Relaxed structures: P6222 TaGe2(10-10) on P63/mmc Os(0001)

2 cells of TaGe2(10-10) on 10 of Os(0001), with [1-210] along [1-100]; the film is strained by +1.3% and −4.5% in the plane and +0.7% along its normal. The learned potential PET-MAD placed the film on the substrate, for up to three pairs of terminations. DFT then relaxed up to 6 Å on each side of the interface, with the rest of the substrate held and the rest of the film rigid, and the same atoms of each slab alone.

The interface (36 Ge, 60 Os and 18 Ta atoms), relaxed in r2SCAN+rVV10:
114
Lattice="0 4.7258 0 -13.6423 0 0 0 0 38.4" pbc="T T F"
Os -13.639 1.578 6.799
Os -10.91 1.578 6.799
Os -8.182 1.578 6.799
Os -5.454 1.578 6.799
Os -2.725 1.578 6.799
Os -12.275 3.941 6.799
Os -9.546 3.941 6.799
Os -6.818 3.941 6.799
Os -4.089 3.941 6.799
Os -1.361 3.941 6.799
Os -12.275 0.789 8.886
Os -9.547 0.789 8.886
Os -6.818 0.789 8.886
Os -4.09 0.789 8.886
Os -1.361 0.789 8.886
Os -13.639 3.152 8.886
Os -10.911 3.152 8.886
Os -8.182 3.152 8.886
Os -5.454 3.152 8.886
Os -2.726 3.152 8.886
Os -10.913 1.576 11.067
Os -8.185 1.576 11.067
Os -5.456 1.576 11.067
Os -2.728 1.576 11.067
Os 0.001 1.576 11.067
Os -12.278 3.938 11.067
Os -9.549 3.938 11.067
Os -6.821 3.938 11.067
Os -4.092 3.938 11.067
Os -1.364 3.938 11.067
Os -12.277 0.78 13.247
Os -10.899 3.141 13.245
Os -0.005 3.145 13.242
Os -9.542 0.769 13.262
Os -6.819 0.775 13.287
Os -4.097 0.785 13.276
Os -1.373 0.79 13.254
Os -8.18 3.137 13.262
Os -5.452 3.142 13.284
Os -2.735 3.145 13.265
Os -12.276 3.917 15.335
Os -13.641 1.574 15.39
Os -10.921 1.558 15.372
Os -8.198 1.566 15.423
Os -2.733 1.585 15.434
Os -9.541 3.916 15.397
Os -6.83 3.906 15.414
Os -1.358 3.946 15.358
Os -4.079 3.955 15.413
Os -5.453 1.562 15.455
Os -12.261 0.724 17.457
Os -9.578 0.737 17.484
Os -6.876 0.753 17.535
Os -1.36 0.766 17.502
Os -10.932 3.13 17.479
Os -13.636 3.194 17.47
Os -5.448 3.189 17.538
Os -2.704 3.177 17.491
Os -4.084 0.798 17.569
Os -8.2 3.122 17.555
Ta -12.961 1.906 19.634
Ta -6.133 1.907 19.718
Ge -3.69 2.798 19.749
Ge -8.544 0.884 19.787
Ge -10.527 2.99 19.947
Ge -1.7 0.768 19.988
Ge -12.955 4.264 20.65
Ge -6.103 4.267 20.741
Ta -10.666 0.736 21.574
Ta -3.842 0.729 21.604
Ta -8.403 3.08 21.567
Ta -1.609 3.073 21.583
Ge -12.957 1.903 22.377
Ge -6.132 1.899 22.411
Ge -8.391 0.737 22.946
Ge -1.558 0.739 22.993
Ge -10.7 3.071 22.972
Ge -3.879 3.072 22.954
Ta -12.951 4.266 23.781
Ta -6.135 4.266 23.781
Ge -10.652 0.747 24.397
Ge -3.838 0.745 24.414
Ge -8.428 3.063 24.408
Ge -1.612 3.06 24.4
Ge -12.952 1.903 25.132
Ge -6.131 1.903 25.132
Ta -8.429 0.723 25.888
Ta -1.608 0.723 25.888
Ta -10.657 3.086 25.892
Ta -3.835 3.086 25.892
Ge -12.952 4.27 26.681
Ge -6.13 4.27 26.681
Ge -10.668 0.707 27.357
Ge -3.847 0.707 27.357
Ge -8.411 3.102 27.352
Ge -1.589 3.102 27.352
Ta -12.95 1.906 27.998
Ta -6.129 1.906 27.998
Ge -8.37 0.672 28.782
Ge -1.549 0.672 28.782
Ge -10.706 3.136 28.778
Ge -3.885 3.136 28.778
Ge -12.95 4.266 29.6
Ge -6.129 4.266 29.6
Ta -10.681 0.795 30.146
Ta -3.86 0.795 30.146
Ta -8.401 3.012 30.144
Ta -1.58 3.012 30.144
Ge -12.949 1.899 30.949
Ge -6.128 1.899 30.949
Ge -8.303 0.491 31.64
Ge -1.482 0.491 31.64
Ge -10.773 3.311 31.627
Ge -3.952 3.311 31.627

The strained slab of P6222 TaGe2(10-10) alone (36 Ge and 18 Ta atoms), relaxed in r2SCAN+rVV10:
54
Lattice="0 4.7258 0 -13.6423 0 0 0 0 25.6" pbc="T T F"
Ta -12.991 1.887 6.851
Ta -6.173 1.886 6.851
Ge -8.573 0.939 6.963
Ge -1.749 0.94 6.964
Ge -10.593 2.85 6.969
Ge -3.774 2.85 6.97
Ge -6.16 4.25 7.86
Ge -12.983 4.251 7.859
Ta -10.69 0.676 8.666
Ta -3.868 0.676 8.667
Ta -8.449 3.095 8.67
Ta -1.629 3.096 8.671
Ge -12.982 1.885 9.468
Ge -6.16 1.884 9.468
Ge -8.415 0.742 10.044
Ge -1.593 0.742 10.045
Ge -10.729 3.03 10.044
Ge -3.908 3.03 10.045
Ta -12.984 4.248 10.838
Ta -6.163 4.248 10.838
Ge -10.686 0.717 11.501
Ge -3.864 0.717 11.501
Ge -8.459 3.053 11.502
Ge -1.637 3.053 11.502
Ge -12.981 1.885 12.224
Ge -6.16 1.885 12.224
Ta -8.459 0.705 12.98
Ta -1.638 0.705 12.98
Ta -10.686 3.067 12.984
Ta -3.865 3.067 12.984
Ge -12.981 4.252 13.773
Ge -6.16 4.252 13.773
Ge -10.697 0.689 14.449
Ge -3.876 0.689 14.449
Ge -8.44 3.083 14.444
Ge -1.619 3.083 14.444
Ta -12.98 1.887 15.09
Ta -6.159 1.887 15.09
Ge -8.4 0.654 15.874
Ge -1.579 0.654 15.874
Ge -10.735 3.118 15.87
Ge -3.914 3.118 15.87
Ge -12.98 4.247 16.692
Ge -6.159 4.247 16.692
Ta -10.71 0.776 17.238
Ta -3.889 0.776 17.238
Ta -8.43 2.993 17.236
Ta -1.609 2.993 17.236
Ge -12.979 1.881 18.041
Ge -6.157 1.881 18.041
Ge -8.332 0.472 18.732
Ge -1.511 0.472 18.732
Ge -10.802 3.293 18.718
Ge -3.981 3.293 18.718

The interface (36 Ge, 60 Os and 18 Ta atoms), relaxed in r2SCAN+rVV10:
114
Lattice="0 4.7258 0 -13.6423 0 0 0 0 38.4" pbc="T T F"
Os -13.639 1.578 6.988
Os -10.91 1.578 6.988
Os -8.182 1.578 6.988
Os -5.454 1.578 6.988
Os -2.725 1.578 6.988
Os -12.275 3.941 6.988
Os -9.546 3.941 6.988
Os -6.818 3.941 6.988
Os -4.089 3.941 6.988
Os -1.361 3.941 6.988
Os -12.275 0.789 9.075
Os -9.547 0.789 9.075
Os -6.818 0.789 9.075
Os -4.09 0.789 9.075
Os -1.361 0.789 9.075
Os -13.639 3.152 9.075
Os -10.911 3.152 9.075
Os -8.182 3.152 9.075
Os -5.454 3.152 9.075
Os -2.726 3.152 9.075
Os -10.913 1.576 11.255
Os -8.185 1.576 11.255
Os -5.456 1.576 11.255
Os -2.728 1.576 11.255
Os 0.001 1.576 11.255
Os -12.278 3.938 11.255
Os -9.549 3.938 11.255
Os -6.821 3.938 11.255
Os -4.092 3.938 11.255
Os -1.364 3.938 11.255
Os -4.096 0.784 13.441
Os -1.364 0.779 13.443
Os -13.638 3.143 13.449
Os -2.728 3.142 13.446
Os -12.277 0.78 13.451
Os -9.55 0.785 13.457
Os -6.825 0.789 13.452
Os -5.456 3.149 13.453
Os -10.916 3.152 13.456
Os -8.185 3.153 13.455
Os -10.919 1.592 15.589
Os -8.194 1.595 15.6
Os -5.459 1.581 15.58
Os -2.733 1.574 15.589
Os 0 1.574 15.587
Os -12.295 3.937 15.607
Os -9.553 3.949 15.601
Os -6.819 3.95 15.593
Os -4.081 3.942 15.587
Os -1.358 3.91 15.567
Os -1.383 0.755 17.622
Os -12.267 0.824 17.689
Os -9.57 0.803 17.679
Os -4.105 0.819 17.654
Os -6.795 0.855 17.699
Os -5.409 3.15 17.682
Os -2.733 3.121 17.721
Os -10.903 3.169 17.698
Os -8.195 3.215 17.716
Os -0.036 3.108 17.764
Ge -8.391 1.65 19.712
Ge -6.228 4.254 19.732
Ge -1.57 1.761 19.786
Ge -12.76 4.307 19.772
Ge -3.935 2.908 19.97
Ge -10.633 2.938 20.205
Ta -6.123 1.803 21.085
Ta -12.905 1.873 21.127
Ta -8.427 4.06 21.142
Ta -1.567 4.12 21.052
Ge -3.85 0.571 21.723
Ge -10.679 0.59 21.833
Ge -1.601 1.766 22.544
Ge -8.422 1.721 22.576
Ge -12.942 4.201 22.569
Ge -6.114 4.162 22.562
Ta -10.684 2.962 23.34
Ta -3.85 2.961 23.319
Ge -12.965 1.776 23.974
Ge -6.131 1.757 23.965
Ge -8.396 4.149 23.982
Ge -1.578 4.166 23.963
Ge -3.854 0.598 24.646
Ge -10.677 0.601 24.673
Ta -8.38 1.781 25.436
Ta -1.559 1.781 25.436
Ta -12.974 4.144 25.432
Ta -6.153 4.144 25.432
Ge -10.676 2.965 26.192
Ge -3.854 2.965 26.192
Ge -12.963 1.802 26.893
Ge -6.142 1.802 26.893
Ge -8.386 4.125 26.896
Ge -1.565 4.125 26.896
Ta -10.673 0.602 27.569
Ta -3.852 0.602 27.569
Ge -8.425 1.799 28.328
Ge -1.604 1.799 28.328
Ge -12.923 4.129 28.33
Ge -6.102 4.129 28.33
Ge -10.672 2.964 28.915
Ge -3.851 2.964 28.915
Ta -12.987 1.771 29.703
Ta -6.165 1.771 29.703
Ta -8.365 4.155 29.709
Ta -1.544 4.155 29.709
Ge -10.677 0.607 30.565
Ge -3.856 0.607 30.565
Ge -8.249 1.975 31.399
Ge -1.428 1.975 31.399
Ge -13.065 3.953 31.391
Ge -6.244 3.953 31.391
Ta -10.655 2.97 31.552
Ta -3.834 2.97 31.552

The strained slab of P6222 TaGe2(10-10) alone (36 Ge and 18 Ta atoms), relaxed in r2SCAN+rVV10:
54
Lattice="0 4.7258 0 -13.6423 0 0 0 0 25.6" pbc="T T F"
Ge -8.498 1.603 6.815
Ge -1.679 1.606 6.816
Ge -12.858 4.356 6.816
Ge -6.039 4.359 6.814
Ge -10.679 2.979 7.472
Ge -3.858 2.981 7.472
Ta -12.962 1.882 8.316
Ta -6.141 1.883 8.316
Ta -8.397 4.08 8.316
Ta -1.576 4.081 8.316
Ge -10.68 0.617 8.916
Ge -3.858 0.619 8.916
Ge -8.44 1.751 9.67
Ge -1.619 1.752 9.67
Ge -12.92 4.21 9.67
Ge -6.099 4.211 9.669
Ta -10.68 2.981 10.498
Ta -3.859 2.982 10.498
Ge -12.967 1.787 11.128
Ge -6.146 1.787 11.128
Ge -8.394 4.176 11.129
Ge -1.573 4.176 11.129
Ge -10.68 0.619 11.832
Ge -3.859 0.62 11.832
Ta -8.383 1.8 12.617
Ta -1.562 1.8 12.617
Ta -12.978 4.163 12.613
Ta -6.156 4.163 12.613
Ge -10.679 2.984 13.373
Ge -3.858 2.984 13.373
Ge -12.967 1.821 14.073
Ge -6.146 1.821 14.073
Ge -8.389 4.143 14.077
Ge -1.568 4.143 14.077
Ta -10.677 0.621 14.75
Ta -3.856 0.621 14.75
Ge -8.429 1.817 15.509
Ge -1.608 1.817 15.509
Ge -12.927 4.148 15.51
Ge -6.106 4.148 15.51
Ge -10.676 2.983 16.096
Ge -3.855 2.983 16.096
Ta -12.99 1.79 16.884
Ta -6.169 1.79 16.884
Ta -8.369 4.174 16.89
Ta -1.548 4.174 16.89
Ge -10.68 0.625 17.746
Ge -3.859 0.625 17.746
Ge -8.253 1.993 18.58
Ge -1.432 1.993 18.58
Ge -13.068 3.971 18.572
Ge -6.247 3.971 18.572
Ta -10.659 2.988 18.733
Ta -3.838 2.988 18.733
